Relaxed structures from a DFT study of the CsCl-type RhAl(110) / 8 O atoms per nm² / CsCl-type RhAl(110) junction

They can include metastable forms and reference structures, such as a clean host or a free molecule. Learned potentials proposed many of the starting structures, and made any amorphous part.

The stack (53 Al, 5 O and 53 Rh atoms), relaxed in r2SCAN under constraints:
111
Lattice="7.296 0 0 2.432 8.5984 0 0 0 35" pbc="T T F"
Rh 3.648 0 6.5
Al 6.08 0.86 6.5
Rh 1.216 1.72 6.5
Al 3.648 2.58 6.5
Rh 6.08 3.439 6.5
Al 1.216 4.299 6.5
Rh 3.648 5.159 6.5
Al 6.08 6.019 6.5
Rh 8.512 6.879 6.5
Al 3.648 7.739 6.5
Rh 0 0 8.606
Al 2.432 0.86 8.606
Rh 4.864 1.72 8.606
Al 7.296 2.58 8.606
Rh 2.432 3.439 8.606
Al 4.864 4.299 8.606
Rh 7.296 5.159 8.606
Al 2.432 6.019 8.606
Rh 4.864 6.879 8.606
Al 7.296 7.739 8.606
Rh 3.653 0.008 10.718
Al 6.091 0.856 10.732
Rh 1.209 1.705 10.706
Al 3.652 2.574 10.7
Rh 6.087 3.45 10.694
Al 8.508 4.304 10.705
Rh 3.637 5.145 10.664
Al 6.077 6.024 10.703
Rh 8.513 6.886 10.717
Al 3.64 7.74 10.708
Rh 2.435 3.443 12.731
Rh 4.837 6.868 12.737
Rh 4.872 1.717 12.824
Al 7.291 2.61 12.807
Al 4.872 4.286 12.804
Rh 7.274 5.172 12.813
Al 2.434 6.017 12.825
Al 2.461 0.859 12.867
Al 7.27 7.753 12.866
Rh 2.447 8.583 12.866
Rh 1.177 1.832 14.807
Rh 3.632 5.025 14.798
Rh 8.525 6.813 14.836
Al 6.129 0.936 14.916
Rh 6.063 3.45 14.942
Al 3.608 2.522 14.993
Al 8.493 4.324 14.968
Al 6.018 5.973 14.982
Al 3.897 7.932 15.058
O 5.586 7.631 15.541
O 5.41 0.254 16.357
O 3.089 7.493 16.588
Al 6.685 7.706 16.944
Al 2.509 5.874 17.039
Al 7.397 2.559 17.091
Rh 2.412 3.465 17.066
Rh 4.855 4.712 17.124
Rh 7.391 5.281 17.106
Rh 4.904 2.165 17.214
O 0.384 0.996 18.088
O 5.316 7.845 18.13
Al 3.512 7.953 18.298
Al 6.015 6.338 19.148
Al 6.211 1.126 19.248
Al 3.77 2.976 19.268
Rh 6.215 3.759 19.323
Al 8.582 4.6 19.265
Rh 8.514 7.119 19.313
Rh 3.642 5.47 19.355
Rh 3.85 0.506 19.487
Rh 1.421 2.17 19.508
Rh 0.107 0.342 21.416
Al 7.391 2.929 21.434
Al 4.957 4.656 21.393
Rh 7.36 5.478 21.446
Al 2.511 6.398 21.376
Rh 4.97 7.227 21.417
Al 7.413 8.066 21.393
Al 2.545 1.201 21.46
Rh 4.994 2.098 21.457
Rh 2.534 3.805 21.489
Rh 3.753 0.341 23.536
Al 6.189 1.192 23.502
Rh 1.311 2.053 23.547
Al 3.752 2.925 23.528
Rh 6.171 3.781 23.549
Al 8.598 4.648 23.522
Rh 3.735 5.507 23.535
Al 6.158 6.366 23.498
Rh 8.601 7.215 23.527
Al 3.744 8.073 23.507
Rh 7.387 0.337 25.625
Al 2.523 1.197 25.625
Rh 4.955 2.057 25.625
Al 7.387 2.916 25.625
Rh 2.523 3.776 25.625
Al 4.955 4.636 25.625
Rh 7.387 5.496 25.625
Al 2.523 6.356 25.625
Rh 4.955 7.216 25.625
Al 7.387 8.075 25.625
Rh 3.739 0.337 27.731
Al 6.171 1.197 27.731
Rh 1.307 2.057 27.731
Al 3.739 2.916 27.731
Rh 6.171 3.776 27.731
Al 8.603 4.636 27.731
Rh 3.739 5.496 27.731
Al 6.171 6.356 27.731
Rh 8.603 7.216 27.731
Al 3.739 8.075 27.731

The stack (53 Al, 5 O and 53 Rh atoms), relaxed in r2SCAN under constraints:
111
Lattice="7.296 0 0 2.432 8.5984 0 0 0 35" pbc="T T F"
Rh 3.648 0 6.5
Al 6.08 0.86 6.5
Rh 1.216 1.72 6.5
Al 3.648 2.58 6.5
Rh 6.08 3.439 6.5
Al 1.216 4.299 6.5
Rh 3.648 5.159 6.5
Al 6.08 6.019 6.5
Rh 8.512 6.879 6.5
Al 3.648 7.739 6.5
Rh 0 0 8.606
Al 2.432 0.86 8.606
Rh 4.864 1.72 8.606
Al 7.296 2.58 8.606
Rh 2.432 3.439 8.606
Al 4.864 4.299 8.606
Rh 7.296 5.159 8.606
Al 2.432 6.019 8.606
Rh 4.864 6.879 8.606
Al 7.296 7.739 8.606
Rh 3.656 0 10.697
Al 6.076 0.861 10.697
Rh 1.212 1.716 10.703
Al 3.652 2.579 10.701
Rh 6.079 3.43 10.687
Al 8.5 4.305 10.719
Rh 3.644 5.154 10.692
Al 6.081 6.017 10.706
Rh 8.508 6.892 10.708
Al 3.654 7.73 10.717
Rh 7.274 0.015 12.809
Al 2.436 0.857 12.775
Rh 4.897 1.726 12.781
Al 7.323 2.591 12.84
Rh 2.45 3.434 12.771
Al 4.917 4.296 12.8
Rh 7.286 5.149 12.783
Al 2.381 6.013 12.802
Rh 4.841 6.888 12.783
Al 7.258 7.716 12.879
Rh 3.625 5.062 14.74
Rh 3.669 0.165 14.846
Al 3.525 7.656 14.785
Rh 1.294 1.794 14.887
Rh 6.127 3.413 14.915
Al 1.222 4.307 14.938
Al 6.073 0.859 14.977
Al 3.727 2.61 14.997
Rh 8.487 6.864 14.956
O 4.321 8.541 16.09
O 4.595 5.949 16.372
Al 6.237 6.834 16.368
Al 2.595 5.948 16.917
Al 7.378 2.55 17.04
Rh 4.949 1.814 17.105
Rh 2.622 3.455 17.116
Al 5.072 4.328 17.121
Rh 7.566 5.017 17.169
O 0.323 0.962 17.934
Al 4.167 8.416 17.863
O 5.729 7.504 17.999
O 3.111 7.044 18.193
Al 6.285 6.184 19.201
Al 6.319 0.945 19.262
Al 3.862 2.749 19.263
Rh 6.265 3.565 19.298
Al 1.41 4.391 19.275
Rh 3.978 0.284 19.415
Rh 1.489 1.955 19.442
Rh 3.79 5.257 19.385
Rh 8.699 6.905 19.455
Rh 0.197 0.142 21.439
Al 2.633 0.959 21.396
Rh 5.08 1.882 21.44
Al 7.486 2.711 21.426
Al 5.056 4.439 21.39
Rh 7.468 5.273 21.426
Al 2.641 6.168 21.446
Rh 5.073 6.995 21.424
Al 7.496 7.866 21.409
Rh 2.639 3.569 21.458
Rh 3.854 0.132 23.521
Al 6.292 0.985 23.503
Rh 1.424 1.85 23.531
Al 3.852 2.706 23.521
Rh 6.278 3.572 23.526
Al 1.406 4.428 23.516
Rh 3.837 5.281 23.536
Al 6.262 6.152 23.499
Rh 8.7 7 23.531
Al 3.85 7.866 23.506
Rh 0.196 0.124 25.617
Al 2.628 0.984 25.617
Rh 5.06 1.844 25.617
Al 7.492 2.703 25.617
Rh 2.628 3.563 25.617
Al 5.06 4.423 25.617
Rh 7.492 5.283 25.617
Al 2.628 6.143 25.617
Rh 5.06 7.003 25.617
Al 7.492 7.862 25.617
Rh 3.844 0.124 27.723
Al 6.276 0.984 27.723
Rh 1.412 1.844 27.723
Al 3.844 2.703 27.723
Rh 6.276 3.563 27.723
Al 1.412 4.423 27.723
Rh 3.844 5.283 27.723
Al 6.276 6.143 27.723
Rh 8.708 7.003 27.723
Al 3.844 7.862 27.723

The stack (49 Al, 5 O and 49 Rh atoms), relaxed in r2SCAN under constraints:
103
Lattice="7.296 0 0 2.432 8.5984 0 0 0 35" pbc="T T F"
Rh 3.648 0 6.5
Al 6.08 0.86 6.5
Rh 1.216 1.72 6.5
Al 3.648 2.58 6.5
Rh 6.08 3.439 6.5
Al 1.216 4.299 6.5
Rh 3.648 5.159 6.5
Al 6.08 6.019 6.5
Rh 8.512 6.879 6.5
Al 3.648 7.739 6.5
Rh 0 0 8.606
Al 2.432 0.86 8.606
Rh 4.864 1.72 8.606
Al 7.296 2.58 8.606
Rh 2.432 3.439 8.606
Al 4.864 4.299 8.606
Rh 7.296 5.159 8.606
Al 2.432 6.019 8.606
Rh 4.864 6.879 8.606
Al 7.296 7.739 8.606
Al 6.076 0.829 10.696
Rh 1.225 1.733 10.725
Al 3.638 2.575 10.678
Rh 6.074 3.423 10.661
Al 8.509 4.317 10.695
Rh 3.692 5.206 10.69
Al 6.107 6.033 10.733
Rh 8.528 6.88 10.663
Al 3.66 7.758 10.746
Rh 6.046 8.568 10.702
Rh 4.68 1.573 12.705
Al 7.147 2.501 12.744
Rh 2.549 3.601 12.674
Rh 7.427 5.283 12.74
Al 4.876 4.464 12.796
Rh 9.656 8.515 12.785
Rh 4.918 6.914 12.914
Al 7.287 7.737 12.918
Al 2.53 6.051 13.002
Al 2.211 0.946 13.405
O 5.747 3.18 13.7
O 1.225 2.483 13.9
Al 6.354 0.541 15.142
Al 4.567 2.748 15.068
Al 1.487 3.81 15.122
O 7.269 4.749 15.132
Al 5.974 6.012 15.132
Rh 8.556 6.72 15.144
Rh 3.642 7.915 15.138
Rh 6.262 8.578 15.124
Rh 3.638 5.077 15.204
O 6.141 2.202 15.873
O 1.37 2.434 16.325
Al 2.242 0.89 16.889
Al 2.475 6.003 17.303
Rh 4.907 6.878 17.348
Al 7.292 7.676 17.309
Al 7.174 2.478 17.365
Al 4.857 4.381 17.428
Rh 4.702 1.578 17.497
Rh 7.326 5.145 17.504
Rh 2.391 8.433 17.512
Rh 2.536 3.581 17.606
Al 6.07 0.807 19.511
Rh 1.217 1.699 19.496
Al 3.642 2.535 19.539
Rh 6.062 3.38 19.485
Al 8.493 4.285 19.543
Al 6.086 6.002 19.497
Al 3.66 7.717 19.504
Rh 6.041 8.559 19.51
Rh 3.675 5.179 19.563
Rh 8.498 6.84 19.572
Al 2.423 0.828 21.608
Rh 4.861 1.692 21.622
Al 7.294 2.543 21.601
Rh 2.426 3.409 21.628
Al 4.862 4.272 21.619
Rh 7.278 5.117 21.631
Al 2.423 5.996 21.632
Rh 4.859 6.855 21.632
Al 7.273 7.714 21.605
Rh 9.719 8.573 21.629
Al 6.072 0.831 23.72
Rh 1.208 1.691 23.72
Al 3.64 2.55 23.72
Rh 6.072 3.41 23.72
Al 1.208 4.27 23.72
Rh 3.64 5.13 23.72
Al 6.072 5.99 23.72
Rh 8.504 6.85 23.72
Al 3.64 7.709 23.72
Rh 6.072 8.569 23.72
Al 2.424 0.831 25.826
Rh 4.856 1.691 25.826
Al 7.288 2.55 25.826
Rh 2.424 3.41 25.826
Al 4.856 4.27 25.826
Rh 7.288 5.13 25.826
Al 2.424 5.99 25.826
Rh 4.856 6.85 25.826
Al 7.288 7.709 25.826
Rh 2.424 8.569 25.826

The stack (53 Al, 5 O and 53 Rh atoms), relaxed in r2SCAN under constraints:
111
Lattice="7.296 0 0 2.432 8.5984 0 0 0 35" pbc="T T F"
Rh 3.648 0 6.5
Al 6.08 0.86 6.5
Rh 1.216 1.72 6.5
Al 3.648 2.58 6.5
Rh 6.08 3.439 6.5
Al 1.216 4.299 6.5
Rh 3.648 5.159 6.5
Al 6.08 6.019 6.5
Rh 8.512 6.879 6.5
Al 3.648 7.739 6.5
Rh 0 0 8.606
Al 2.432 0.86 8.606
Rh 4.864 1.72 8.606
Al 7.296 2.58 8.606
Rh 2.432 3.439 8.606
Al 4.864 4.299 8.606
Rh 7.296 5.159 8.606
Al 2.432 6.019 8.606
Rh 4.864 6.879 8.606
Al 7.296 7.739 8.606
Rh 3.662 0.009 10.691
Al 6.078 0.874 10.706
Rh 1.212 1.719 10.688
Al 3.661 2.587 10.717
Rh 6.079 3.44 10.692
Al 8.504 4.305 10.728
Rh 3.646 5.155 10.698
Al 6.088 6.012 10.701
Rh 8.514 6.886 10.696
Al 3.653 7.735 10.712
Rh 4.867 6.897 12.746
Rh 7.286 0.02 12.783
Al 2.432 0.881 12.769
Rh 4.913 1.76 12.802
Al 7.3 2.608 12.847
Rh 2.45 3.442 12.768
Rh 7.277 5.147 12.78
Al 2.417 6.008 12.826
Al 7.295 7.734 12.825
Al 4.897 4.327 12.884
Rh 3.754 0.193 14.763
Rh 1.322 1.85 14.836
Al 3.612 7.573 14.771
Rh 3.579 5.069 14.914
Rh 8.392 6.801 14.887
Al 3.695 2.604 15.049
Rh 6.11 3.429 14.994
Al 8.472 4.309 14.963
Al 6.132 0.852 15.126
O 0.388 0.177 15.894
O 4.93 7.602 15.995
Al 6.595 7.385 16.749
Al 2.321 5.89 16.895
Al 4.935 4.396 17.081
Rh 4.916 1.843 17.216
Al 7.353 2.598 17.159
Rh 2.509 3.502 17.197
Rh 7.336 5.146 17.198
Al 3.951 8.345 17.388
O 3.006 7.022 18.021
O 0.542 1.058 18.123
O 5.525 7.794 18.217
Al 6.347 1.045 19.289
Al 3.835 2.896 19.343
Rh 6.209 3.672 19.341
Al 1.315 4.534 19.305
Al 6.134 6.336 19.259
Rh 3.739 5.377 19.361
Rh 8.604 7.043 19.411
Rh 3.964 0.462 19.556
Rh 1.495 2.142 19.585
Al 5.02 4.625 21.429
Al 2.618 6.357 21.44
Rh 0.182 0.315 21.505
Al 2.63 1.156 21.511
Rh 5.076 2.065 21.525
Al 7.46 2.901 21.491
Rh 2.62 3.777 21.532
Rh 7.432 5.452 21.464
Rh 5.051 7.184 21.495
Al 7.505 8.034 21.464
Rh 3.839 0.31 23.595
Al 6.274 1.167 23.568
Rh 1.403 2.035 23.6
Al 3.838 2.898 23.581
Rh 6.262 3.766 23.594
Al 1.387 4.619 23.571
Rh 3.816 5.473 23.595
Al 6.241 6.334 23.557
Rh 8.68 7.177 23.586
Al 3.827 8.045 23.573
Rh 0.178 0.312 25.68
Al 2.61 1.172 25.68
Rh 5.042 2.031 25.68
Al 7.474 2.891 25.68
Rh 2.61 3.751 25.68
Al 5.042 4.611 25.68
Rh 7.474 5.471 25.68
Al 2.61 6.331 25.68
Rh 5.042 7.19 25.68
Al 7.474 8.05 25.68
Rh 3.826 0.312 27.786
Al 6.258 1.172 27.786
Rh 1.394 2.031 27.786
Al 3.826 2.891 27.786
Rh 6.258 3.751 27.786
Al 1.394 4.611 27.786
Rh 3.826 5.471 27.786
Al 6.258 6.331 27.786
Rh 8.69 7.19 27.786
Al 3.826 8.05 27.786

The stack (54 Al, 5 O and 54 Rh atoms), relaxed in r2SCAN under constraints:
113
Lattice="7.296 0 0 2.432 8.5984 0 0 0 35" pbc="T T F"
Rh 3.648 0 6.5
Al 6.08 0.86 6.5
Rh 1.216 1.72 6.5
Al 3.648 2.58 6.5
Rh 6.08 3.439 6.5
Al 1.216 4.299 6.5
Rh 3.648 5.159 6.5
Al 6.08 6.019 6.5
Rh 8.512 6.879 6.5
Al 3.648 7.739 6.5
Rh 0 0 8.606
Al 2.432 0.86 8.606
Rh 4.864 1.72 8.606
Al 7.296 2.58 8.606
Rh 2.432 3.439 8.606
Al 4.864 4.299 8.606
Rh 7.296 5.159 8.606
Al 2.432 6.019 8.606
Rh 4.864 6.879 8.606
Al 7.296 7.739 8.606
Al 6.097 0.851 10.721
Rh 1.223 1.727 10.678
Al 3.658 2.593 10.706
Rh 6.077 3.44 10.686
Al 8.512 4.317 10.703
Rh 3.645 5.168 10.693
Al 6.067 6.025 10.738
Rh 8.514 6.876 10.711
Al 3.647 7.732 10.733
Rh 6.087 8.597 10.697
Al 2.433 0.869 12.734
Rh 0.018 0.017 12.814
Rh 4.896 1.733 12.786
Al 7.299 2.607 12.762
Rh 2.461 3.498 12.764
Al 4.87 4.322 12.832
Rh 7.294 5.154 12.783
Rh 4.845 6.859 12.837
Al 7.322 7.723 12.816
Al 2.456 6.036 12.894
Rh 3.624 0.078 14.702
Rh 1.306 1.87 14.684
Rh 6.173 3.489 14.813
Al 3.619 2.616 14.87
Rh 8.387 6.756 14.922
Rh 3.689 5.108 15.012
Al 6.042 5.964 15.05
Al 5.886 0.838 15.071
Al 1.272 4.293 15.143
Al 3.36 7.584 15.627
O 0.185 0.606 15.899
O 4.871 8.117 16.444
O 5.735 2.16 16.494
Al 3.261 0.944 17.083
Rh 2.403 3.135 17.238
Al 7.412 1.894 17.258
Al 4.877 3.656 17.295
Rh 7.225 4.646 17.327
Rh 2.348 5.9 17.267
Al 7.491 7.083 17.274
Rh 4.922 6.248 17.489
O 4.685 0.155 17.86
O 7.33 0.348 18.335
Al 3.338 7.435 19.108
Al 5.82 0.446 19.361
Al 1.167 3.913 19.399
Al 3.577 2.298 19.529
Rh 3.589 4.764 19.481
Al 6.031 5.52 19.52
Rh 1.257 1.469 19.639
Rh 6.029 3.022 19.594
Rh 8.378 6.371 19.61
Rh 5.87 8.04 19.624
Al 2.357 0.447 21.618
Rh 4.791 1.302 21.589
Al 7.228 2.182 21.631
Al 4.795 3.909 21.613
Al 2.376 5.623 21.6
Rh 4.761 6.465 21.631
Al 7.22 7.328 21.621
Rh 2.362 8.207 21.57
Rh 2.378 3.071 21.655
Rh 7.226 4.75 21.695
Al 6.011 0.453 23.701
Rh 1.143 1.313 23.723
Al 3.579 2.175 23.715
Rh 5.998 3.023 23.73
Al 1.144 3.899 23.74
Rh 3.572 4.76 23.732
Al 5.992 5.623 23.716
Rh 8.442 6.488 23.734
Al 3.566 7.34 23.704
Rh 6.009 8.2 23.721
Al 2.358 0.459 25.821
Rh 4.79 1.319 25.821
Al 7.222 2.179 25.821
Rh 2.358 3.039 25.821
Al 4.79 3.898 25.821
Rh 7.222 4.758 25.821
Al 2.358 5.618 25.821
Rh 4.79 6.478 25.821
Al 7.222 7.338 25.821
Rh 2.358 8.198 25.821
Al 6.006 0.459 27.927
Rh 1.142 1.319 27.927
Al 3.574 2.179 27.927
Rh 6.006 3.039 27.927
Al 1.142 3.898 27.927
Rh 3.574 4.758 27.927
Al 6.006 5.618 27.927
Rh 8.438 6.478 27.927
Al 3.574 7.338 27.927
Rh 6.006 8.198 27.927

One of the parted halves (29 Al, 5 O and 28 Rh atoms), relaxed in r2SCAN with the first 20 atoms held:
62
Lattice="7.296 0 0 2.432 8.5984 0 0 0 35" pbc="T T F"
Rh 3.648 0 6.5
Al 6.08 0.86 6.5
Rh 1.216 1.72 6.5
Al 3.648 2.58 6.5
Rh 6.08 3.439 6.5
Al 1.216 4.299 6.5
Rh 3.648 5.159 6.5
Al 6.08 6.019 6.5
Rh 8.512 6.879 6.5
Al 3.648 7.739 6.5
Rh 0 0 8.606
Al 2.432 0.86 8.606
Rh 4.864 1.72 8.606
Al 7.296 2.58 8.606
Rh 2.432 3.439 8.606
Al 4.864 4.299 8.606
Rh 7.296 5.159 8.606
Al 2.432 6.019 8.606
Rh 4.864 6.879 8.606
Al 7.296 7.739 8.606
Rh 3.654 0.006 10.7
Al 6.095 0.847 10.731
Rh 1.217 1.712 10.689
Al 3.656 2.575 10.696
Rh 6.08 3.44 10.683
Al 8.504 4.303 10.696
Rh 3.647 5.167 10.689
Al 6.065 6.031 10.731
Rh 8.505 6.872 10.7
Al 3.648 7.738 10.726
Rh 2.432 3.439 12.72
Rh 7.292 0.001 12.806
Al 2.418 0.821 12.846
Rh 4.866 1.748 12.776
Al 7.297 2.563 12.825
Al 4.862 4.317 12.826
Rh 7.293 5.131 12.776
Al 2.446 6.058 12.846
Rh 4.868 6.878 12.807
Al 7.296 7.739 12.847
Rh 3.689 0.015 14.867
Rh 1.228 1.72 14.852
Al 3.646 2.608 14.867
Rh 6.079 3.439 14.874
Al 1.218 4.27 14.868
Rh 3.635 5.158 14.853
Rh 8.471 6.863 14.867
Al 6.137 0.805 14.951
Al 6.023 6.075 14.953
Rh 4.897 1.786 16.821
Rh 2.431 3.436 16.765
Rh 7.265 5.091 16.822
Al 7.253 2.552 17.034
Al 4.905 4.328 17.036
Al 7.293 7.738 17.07
Al 2.131 0.552 17.495
Al 2.729 6.326 17.492
O 3.65 7.735 17.499
O 3.82 0.271 17.935
O 8.338 6.611 17.938
O 1.276 1.975 18.052
O 3.58 4.901 18.052

One of the parted halves (29 Al, 5 O and 28 Rh atoms), relaxed in r2SCAN with the first 20 atoms held:
62
Lattice="7.296 0 0 2.432 8.5984 0 0 0 35" pbc="T T F"
Al 2.168 0.53 25.54
Rh 4.6 1.39 25.54
Al 7.032 2.249 25.54
Rh 2.168 3.109 25.54
Al 4.6 3.969 25.54
Rh 7.032 4.829 25.54
Al 2.168 5.689 25.54
Rh 4.6 6.549 25.54
Al 7.032 7.408 25.54
Rh 9.464 8.268 25.54
Al 5.816 0.53 27.646
Rh 0.952 1.39 27.646
Al 3.384 2.249 27.646
Rh 5.816 3.109 27.646
Al 8.248 3.969 27.646
Rh 3.384 4.829 27.646
Al 5.816 5.689 27.646
Rh 8.248 6.549 27.646
Al 3.384 7.408 27.646
Rh 5.816 8.268 27.646
O 1.02 1.649 16.095
O 3.32 4.572 16.091
O 8.075 6.278 16.208
O 5.991 8.536 16.209
Al 1.871 0.221 16.649
O 3.381 7.41 16.635
Al 2.467 5.995 16.652
Al 6.991 2.222 17.112
Al 4.641 3.997 17.112
Al 7.036 7.409 17.078
Rh 4.634 1.456 17.325
Rh 7 4.762 17.325
Rh 2.169 3.11 17.382
Al 5.874 0.474 19.195
Al 5.759 5.744 19.195
Rh 0.965 1.392 19.294
Al 3.382 2.279 19.279
Rh 5.816 3.109 19.273
Al 8.251 3.941 19.279
Rh 3.372 4.829 19.293
Rh 8.207 6.533 19.28
Rh 5.858 8.284 19.28
Al 2.155 0.491 21.3
Al 7.034 2.232 21.321
Al 4.599 3.987 21.321
Al 2.182 5.728 21.301
Rh 4.605 6.548 21.34
Al 7.033 7.409 21.299
Rh 9.461 8.269 21.34
Rh 4.603 1.418 21.37
Rh 2.169 3.109 21.426
Rh 7.03 4.801 21.37
Al 5.831 0.517 23.415
Al 5.802 5.701 23.415
Rh 8.242 6.542 23.446
Al 3.385 7.408 23.42
Rh 5.823 8.275 23.446
Rh 0.953 1.382 23.457
Al 3.392 2.245 23.45
Rh 5.816 3.109 23.464
Al 8.241 3.973 23.45
Rh 3.384 4.837 23.458

One of the parted halves (25 Al, 5 O and 25 Rh atoms), relaxed in r2SCAN with the first 20 atoms held:
55
Lattice="7.296 0 0 2.432 8.5984 0 0 0 35" pbc="T T F"
Rh 3.648 0 6.5
Al 6.08 0.86 6.5
Rh 1.216 1.72 6.5
Al 3.648 2.58 6.5
Rh 6.08 3.439 6.5
Al 1.216 4.299 6.5
Rh 3.648 5.159 6.5
Al 6.08 6.019 6.5
Rh 8.512 6.879 6.5
Al 3.648 7.739 6.5
Rh 0 0 8.606
Al 2.432 0.86 8.606
Rh 4.864 1.72 8.606
Al 7.296 2.58 8.606
Rh 2.432 3.439 8.606
Al 4.864 4.299 8.606
Rh 7.296 5.159 8.606
Al 2.432 6.019 8.606
Rh 4.864 6.879 8.606
Al 7.296 7.739 8.606
Rh 3.649 0.001 10.686
Al 6.079 0.858 10.73
Rh 1.217 1.72 10.686
Al 3.647 2.577 10.73
Rh 6.081 3.44 10.686
Al 1.215 4.297 10.729
Rh 3.65 5.161 10.685
Al 6.079 6.017 10.73
Rh 8.513 6.881 10.685
Al 3.647 7.737 10.73
Rh 0.005 0.005 12.794
Al 2.421 0.844 12.791
Rh 4.869 1.726 12.793
Al 7.286 2.563 12.791
Rh 2.438 3.446 12.791
Al 4.854 4.283 12.79
Rh 7.301 5.165 12.79
Al 2.422 6.003 12.789
Rh 4.868 6.884 12.792
Al 7.285 7.723 12.79
Rh 3.666 0.023 14.715
Rh 1.236 1.744 14.716
Rh 6.1 3.464 14.715
Rh 3.667 5.183 14.714
Rh 8.53 6.902 14.714
Al 6.126 0.921 15.228
Al 3.697 2.637 15.222
Al 1.261 4.358 15.217
Al 6.122 6.08 15.22
Al 3.691 7.8 15.226
O 4.66 1.425 16.086
O 2.237 3.156 16.082
O 7.099 4.877 16.081
O 4.66 6.589 16.084
O 9.521 8.303 16.087

One of the parted halves (28 Al and 28 Rh atoms), relaxed in r2SCAN with the first 20 atoms held:
56
Lattice="7.296 0 0 2.432 8.5984 0 0 0 35" pbc="T T F"
Al 2.168 0.53 25.54
Rh 4.6 1.39 25.54
Al 7.032 2.249 25.54
Rh 2.168 3.109 25.54
Al 4.6 3.969 25.54
Rh 7.032 4.829 25.54
Al 2.168 5.689 25.54
Rh 4.6 6.549 25.54
Al 7.032 7.408 25.54
Rh 9.464 8.268 25.54
Al 5.816 0.53 27.646
Rh 0.952 1.39 27.646
Al 3.384 2.249 27.646
Rh 5.816 3.109 27.646
Al 8.248 3.969 27.646
Rh 3.384 4.829 27.646
Al 5.816 5.689 27.646
Rh 8.248 6.549 27.646
Al 3.384 7.408 27.646
Rh 5.816 8.268 27.646
Al 7.024 2.237 17.242
Al 4.608 3.982 17.243
Rh 4.649 1.397 17.268
Rh 2.168 3.107 17.313
Rh 6.982 4.82 17.268
Al 7.033 7.408 17.251
Al 3.384 7.408 19.119
Al 5.864 0.498 19.174
Al 3.354 2.225 19.222
Al 8.28 3.994 19.22
Al 5.769 5.721 19.173
Rh 0.934 1.348 19.266
Rh 5.816 3.11 19.324
Rh 3.403 4.87 19.268
Rh 8.26 6.556 19.257
Rh 5.803 8.261 19.256
Al 2.169 0.533 21.325
Al 7.056 2.232 21.326
Al 4.578 3.988 21.326
Al 2.167 5.686 21.325
Rh 4.603 6.56 21.345
Al 7.032 7.409 21.287
Rh 9.461 8.256 21.345
Rh 4.61 1.402 21.359
Rh 2.168 3.11 21.385
Rh 7.024 4.817 21.359
Al 5.818 0.527 23.439
Rh 0.949 1.381 23.45
Al 3.389 2.248 23.448
Rh 5.817 3.109 23.449
Al 8.244 3.97 23.448
Al 5.815 5.691 23.439
Rh 8.244 6.551 23.434
Al 3.384 7.408 23.44
Rh 5.82 8.267 23.434
Rh 3.387 4.837 23.45

One of the parted halves (29 Al, 5 O and 28 Rh atoms), relaxed in r2SCAN with the first 20 atoms held:
62
Lattice="7.296 0 0 2.432 8.5984 0 0 0 35" pbc="T T F"
Rh 3.648 0 6.5
Al 6.08 0.86 6.5
Rh 1.216 1.72 6.5
Al 3.648 2.58 6.5
Rh 6.08 3.439 6.5
Al 1.216 4.299 6.5
Rh 3.648 5.159 6.5
Al 6.08 6.019 6.5
Rh 8.512 6.879 6.5
Al 3.648 7.739 6.5
Rh 0 0 8.606
Al 2.432 0.86 8.606
Rh 4.864 1.72 8.606
Al 7.296 2.58 8.606
Rh 2.432 3.439 8.606
Al 4.864 4.299 8.606
Rh 7.296 5.159 8.606
Al 2.432 6.019 8.606
Rh 4.864 6.879 8.606
Al 7.296 7.739 8.606
Rh 3.654 0.006 10.7
Al 6.095 0.847 10.731
Rh 1.217 1.712 10.689
Al 3.656 2.575 10.696
Rh 6.08 3.439 10.683
Al 8.504 4.303 10.696
Rh 3.647 5.166 10.689
Al 6.065 6.031 10.731
Rh 8.505 6.872 10.701
Al 3.648 7.738 10.726
Rh 2.432 3.439 12.721
Rh 7.292 0 12.806
Al 2.418 0.821 12.847
Rh 4.866 1.747 12.776
Al 7.297 2.562 12.826
Al 4.862 4.316 12.826
Rh 7.293 5.13 12.777
Al 2.446 6.057 12.846
Rh 4.868 6.877 12.808
Al 7.295 7.738 12.847
Rh 3.688 0.015 14.868
Rh 1.229 1.718 14.853
Al 3.645 2.608 14.867
Rh 6.079 3.438 14.874
Al 1.218 4.27 14.868
Rh 3.635 5.157 14.853
Rh 8.47 6.863 14.866
Al 6.137 0.804 14.95
Al 6.023 6.074 14.953
Rh 4.895 1.782 16.821
Rh 2.429 3.435 16.765
Rh 7.261 5.088 16.821
Al 7.251 2.55 17.034
Al 4.902 4.323 17.037
Al 7.292 7.732 17.068
Al 2.127 0.546 17.479
Al 2.724 6.321 17.511
O 3.643 7.731 17.504
O 3.816 0.266 17.929
O 8.332 6.607 17.944
O 1.278 1.969 18.047
O 3.58 4.896 18.059

One of the parted halves (24 Al and 25 Rh atoms), relaxed in r2SCAN with the first 20 atoms held:
49
Lattice="7.296 0 0 2.432 8.5984 0 0 0 35" pbc="T T F"
Al 2.168 0.53 25.54
Rh 4.6 1.39 25.54
Al 7.032 2.249 25.54
Rh 2.168 3.109 25.54
Al 4.6 3.969 25.54
Rh 7.032 4.829 25.54
Al 2.168 5.689 25.54
Rh 4.6 6.549 25.54
Al 7.032 7.408 25.54
Rh 9.464 8.268 25.54
Al 5.816 0.53 27.646
Rh 0.952 1.39 27.646
Al 3.384 2.249 27.646
Rh 5.816 3.109 27.646
Al 8.248 3.969 27.646
Rh 3.384 4.829 27.646
Al 5.816 5.689 27.646
Rh 8.248 6.549 27.646
Al 3.384 7.408 27.646
Rh 5.816 8.268 27.646
Al 5.823 0.507 19.237
Al 3.388 2.292 19.23
Al 8.246 3.927 19.231
Al 5.812 5.712 19.237
Rh 0.975 1.435 19.343
Rh 5.817 3.109 19.315
Rh 3.364 4.784 19.343
Rh 8.208 6.483 19.334
Rh 5.858 8.334 19.334
Al 2.149 0.504 21.304
Al 7.032 2.238 21.317
Al 4.603 3.981 21.317
Al 2.189 5.715 21.303
Rh 4.607 6.555 21.349
Al 7.033 7.409 21.308
Rh 9.46 8.263 21.349
Rh 4.593 1.408 21.387
Rh 2.169 3.109 21.406
Rh 7.042 4.811 21.388
Al 5.833 0.517 23.417
Al 3.386 2.248 23.45
Al 5.801 5.702 23.417
Al 3.385 7.409 23.42
Rh 0.956 1.39 23.455
Rh 5.817 3.109 23.452
Al 8.247 3.97 23.45
Rh 3.382 4.829 23.454
Rh 8.245 6.543 23.453
Rh 5.821 8.274 23.454
